Relaxed surfaces of YNHCl (R-3m)

Miller indices refer to the conventional cell with roughly a = 3.9 Å, c = 27.6 Å. A slab's termination, or an adsorbate's site, needn't be the most stable one. Unless it was free, the lattice is the bulk crystal's, which may come from another functional.

A (0001) slab (4 Cl, 4 H, 4 N and 4 Y atoms), relaxed in r2SCAN+D4:
16
Lattice="4.0646 0 0 -2.0323 3.52 0 0 0 30.474" pbc="T T F"
Cl 0 0 7.637
H 2.032 1.173 8.75
Y 0 2.347 9.398
N 2.032 1.173 9.775
N 0 2.347 11.632
Y 2.032 1.173 12.01
H 0 2.347 12.658
Cl 0 0 13.764
Cl 0 2.347 16.71
H 0 0 17.816
Y 2.032 1.173 18.464
N 0 0 18.842
N 2.032 1.173 20.699
Y 0 0 21.076
H 2.032 1.173 21.724
Cl 0 2.347 22.837
